Relaxed structures: P42/mnm MoO2(101) on P21/c Pb2O3(10-2)

3 cells of MoO2(101) on 1 of Pb2O3(10-2), with [10-1] along [010]; the film is strained by +0.9% and −4.7% in the plane and +2.2% along its normal. The learned potential PET-MAD placed the film on the substrate, for up to three pairs of terminations. DFT then relaxed up to 6 Å on each side of the interface, with the rest of the substrate held and the rest of the film rigid, and the same atoms of each slab alone.

The interface (30 Mo, 132 O and 48 Pb atoms), relaxed in r2SCAN+rVV10:
210
Lattice="5.6587 0 0 0 14.0475 0 0 0 50.4" pbc="T T F"
O 0.557 2.831 7.591
Pb 1.472 5.455 7.602
O 2.272 9.856 7.591
Pb 1.358 12.479 7.601
O 4.973 5.408 8.238
O 3.515 12.43 8.234
O 3.43 1.47 8.49
Pb 4.398 3.389 8.478
O 5.06 8.496 8.491
Pb 4.091 10.411 8.476
O 2.489 4.088 9.206
O 0.339 11.112 9.204
O 0.81 0.003 9.261
Pb 1.532 2.007 9.345
O 2.023 7.027 9.259
Pb 1.298 9.031 9.346
Pb 4.281 13.84 9.95
Pb 4.205 6.819 9.958
O 5.404 2.934 10.326
O 3.084 9.959 10.324
O 2.448 1.865 11.366
O 0.381 8.887 11.367
Pb 1.364 5.011 11.569
Pb 1.463 12.035 11.568
Pb 4.268 2.799 12.211
O 3.555 4.782 12.175
Pb 4.22 9.822 12.211
O 4.932 11.806 12.177
O 5.165 0.815 12.424
O 3.324 7.837 12.424
O 0.516 3.418 13.119
O 2.313 10.442 13.119
Pb 1.39 1.418 13.325
Pb 1.439 8.441 13.325
O 0.718 6.457 13.397
O 2.111 13.481 13.397
Pb 4.188 6.242 14.019
Pb 4.3 13.265 14.019
O 3.211 2.406 14.109
O 5.278 9.43 14.109
O 0.381 1.306 15.291
O 2.448 8.33 15.291
Pb 1.47 4.494 15.38
Pb 1.359 11.518 15.38
O 4.94 4.279 16.003
O 3.547 11.303 16.003
Pb 4.219 2.295 16.075
Pb 4.269 9.318 16.075
O 3.346 0.294 16.28
O 5.142 7.318 16.28
O 2.313 2.888 16.995
O 0.516 9.912 16.995
Pb 1.439 0.887 17.2
Pb 1.39 7.911 17.2
O 2.111 5.926 17.272
O 0.718 12.95 17.272
Pb 4.3 5.711 17.895
Pb 4.188 12.735 17.895
O 5.278 1.876 17.984
O 3.211 8.9 17.984
O 2.448 0.776 19.167
O 0.381 7.799 19.167
Pb 1.359 3.964 19.256
Pb 1.47 10.988 19.256
O 3.547 3.749 19.879
O 4.94 10.773 19.879
Pb 4.269 1.764 19.951
Pb 4.219 8.788 19.951
O 3.346 6.787 20.156
O 5.142 13.811 20.156
O 0.516 2.358 20.87
O 2.313 9.381 20.87
Pb 1.39 0.357 21.076
O 0.718 5.396 21.148
Pb 1.439 7.381 21.076
O 2.111 12.42 21.148
Pb 4.188 5.181 21.77
Pb 4.3 12.205 21.77
O 3.211 1.346 21.86
O 5.278 8.369 21.86
O 0.381 0.245 23.042
O 2.448 7.269 23.042
Pb 1.47 3.434 23.132
Pb 1.359 10.457 23.132
Pb 4.219 1.234 23.826
O 4.94 3.219 23.754
Pb 4.269 8.258 23.826
O 3.547 10.242 23.754
O 5.142 6.257 24.032
O 3.346 13.281 24.032
O 2.322 1.81 24.7
O 0.5 8.885 24.773
Pb 1.432 13.871 24.936
Pb 1.41 6.836 25.008
O 0.702 11.893 24.968
O 2.08 4.774 25.125
Pb 4.199 11.662 25.529
Pb 4.278 4.661 25.619
O 5.19 0.686 25.709
O 3.319 7.809 25.796
Pb 1.265 2.976 26.897
Pb 1.544 9.729 26.93
O 2.174 13.911 26.998
O 0.747 7.269 27.198
Pb 4.069 0.686 27.527
O 3.409 2.753 27.58
Pb 4.319 7.745 27.755
O 5.263 9.737 27.963
O 3.509 5.803 28.262
O 4.77 12.905 28.411
O 0.638 4.514 28.459
O 5.627 1.587 28.664
O 2.809 8.942 28.75
Pb 1.586 6.352 29.205
Pb 1.081 13.718 29.156
Pb 4.537 3.64 29.356
Pb 4.136 10.706 29.564
O 4.548 7.556 30.623
O 1.622 11.457 30.599
O 1.784 2.268 30.718
O 5.632 0.263 31.659
O 2.875 0.042 31.792
O 2.793 9.354 31.796
O 5.608 9.716 31.79
O 2.819 4.793 31.867
O 5.648 4.961 31.877
Mo 1.498 1.393 32.146
Mo 4.3 8.28 32.159
Mo 1.463 10.712 32.158
Mo 4.283 3.757 32.343
Mo 1.463 5.982 32.32
Mo 4.317 13.156 32.392
O 3.167 2.31 33.097
O 0.351 2.662 33.134
O 3.213 7.029 33.139
O 0.324 7.432 33.084
O 3.179 11.676 33.055
O 0.411 12.054 33.123
O 1.602 0.368 34.118
O 4.382 4.636 34.135
O 1.557 5.084 34.116
O 4.425 9.33 34.121
O 1.592 9.761 34.122
O 4.422 13.998 34.091
Mo 3.192 1.336 34.918
Mo 0.386 3.694 34.896
Mo 3.22 6.026 34.918
Mo 0.399 8.429 34.892
Mo 3.248 10.653 34.879
Mo 0.446 13.066 34.901
O 4.751 2.403 35.513
O 1.924 2.627 35.527
O 4.757 7.108 35.526
O 1.916 7.318 35.516
O 4.763 11.77 35.509
O 1.953 11.982 35.531
O 5.633 0.073 36.51
O 2.795 0.277 36.538
O 5.621 4.753 36.525
O 2.788 4.966 36.531
O 5.638 9.452 36.531
O 2.81 9.636 36.519
Mo 4.331 1.349 37.145
Mo 1.502 3.69 37.146
Mo 4.331 6.031 37.145
Mo 1.502 8.373 37.146
Mo 4.331 10.714 37.145
Mo 1.502 13.055 37.146
O 0.294 2.317 37.946
O 0.294 6.999 37.946
O 0.294 11.682 37.946
O 3.124 2.719 37.953
O 3.124 7.401 37.953
O 3.124 12.084 37.953
O 1.571 0.004 38.902
O 4.402 0.349 38.899
O 1.571 4.686 38.902
O 4.402 5.031 38.899
O 1.571 9.369 38.902
O 4.402 9.714 38.899
Mo 0.353 1.28 39.737
Mo 3.183 3.753 39.738
Mo 0.353 5.963 39.737
Mo 3.183 8.436 39.738
Mo 0.353 10.645 39.737
Mo 3.183 13.118 39.738
O 1.843 2.465 40.349
O 4.673 2.571 40.346
O 1.843 7.147 40.349
O 4.673 7.254 40.346
O 1.843 11.829 40.349
O 4.673 11.936 40.346
O 2.849 0.142 41.42
O 0.019 0.212 41.415
O 2.849 4.824 41.42
O 0.019 4.895 41.415
O 2.849 9.507 41.42
O 0.019 9.577 41.415
Mo 4.292 3.528 41.949
Mo 4.292 8.211 41.949
Mo 4.292 12.893 41.949
Mo 1.464 1.502 41.95
Mo 1.464 6.185 41.95
Mo 1.464 10.867 41.95
O 2.997 2.48 42.753
O 0.167 2.558 42.75
O 0.167 7.24 42.75
O 2.997 7.163 42.753
O 2.997 11.845 42.753
O 0.167 11.923 42.75

The strained slab of P42/mnm MoO2(101) alone (30 Mo and 60 O atoms), relaxed in r2SCAN+rVV10:
90
Lattice="5.6587 0 0 0 14.0475 0 0 0 25.6" pbc="T T F"
O 2.887 0.131 7.341
O 0.057 0.218 7.339
O 2.887 4.813 7.341
O 0.057 4.901 7.34
O 2.886 9.495 7.341
O 0.058 9.583 7.34
Mo 1.49 1.262 7.917
Mo 4.32 3.769 7.917
Mo 1.49 5.944 7.917
Mo 4.32 8.452 7.917
Mo 1.49 10.627 7.917
Mo 4.32 13.134 7.917
O 3.287 2.346 8.672
O 0.458 2.686 8.672
O 3.287 7.029 8.672
O 0.458 7.369 8.672
O 3.287 11.711 8.672
O 0.458 12.051 8.672
O 1.647 0.352 9.64
O 4.476 4.679 9.64
O 1.647 5.035 9.64
O 4.476 9.362 9.64
O 1.647 9.717 9.64
O 4.476 14.044 9.64
Mo 3.257 1.337 10.471
Mo 0.428 3.695 10.471
Mo 3.257 6.019 10.471
Mo 0.428 8.377 10.471
Mo 3.257 10.702 10.471
Mo 0.428 13.06 10.471
O 4.791 2.414 11.081
O 1.961 2.617 11.081
O 4.791 7.097 11.081
O 1.961 7.3 11.081
O 4.791 11.779 11.081
O 1.961 11.982 11.081
O 0.006 0.082 12.082
O 2.834 0.266 12.082
O 0.005 4.765 12.082
O 2.834 4.949 12.082
O 0.005 9.447 12.082
O 2.834 9.631 12.082
Mo 4.361 1.345 12.707
Mo 1.531 3.687 12.707
Mo 4.361 6.028 12.707
Mo 1.531 8.369 12.707
Mo 4.361 10.71 12.707
Mo 1.531 13.052 12.707
O 0.324 2.313 13.508
O 3.154 2.716 13.515
O 0.324 6.996 13.508
O 3.154 7.398 13.515
O 0.324 11.679 13.508
O 3.154 12.081 13.515
O 1.6 0 14.464
O 4.432 0.345 14.461
O 1.6 4.683 14.464
O 4.432 5.028 14.461
O 1.6 9.365 14.464
O 4.432 9.71 14.461
Mo 0.382 1.277 15.298
Mo 3.213 3.75 15.3
Mo 0.382 5.959 15.298
Mo 3.213 8.432 15.3
Mo 0.382 10.642 15.298
Mo 3.213 13.115 15.3
O 1.873 2.461 15.911
O 4.702 2.568 15.907
O 1.873 7.144 15.911
O 4.702 7.25 15.907
O 1.873 11.826 15.911
O 4.702 11.933 15.907
O 2.878 0.138 16.981
O 0.048 0.209 16.976
O 2.878 4.821 16.981
O 0.048 4.891 16.976
O 2.878 9.503 16.981
O 0.048 9.574 16.976
Mo 1.494 1.499 17.512
Mo 4.321 3.525 17.511
Mo 1.494 6.181 17.512
Mo 4.321 8.207 17.511
Mo 1.494 10.864 17.512
Mo 4.321 12.89 17.511
O 3.026 2.477 18.315
O 0.196 2.554 18.312
O 0.196 7.237 18.312
O 3.026 7.16 18.315
O 3.026 11.842 18.315
O 0.196 11.919 18.312
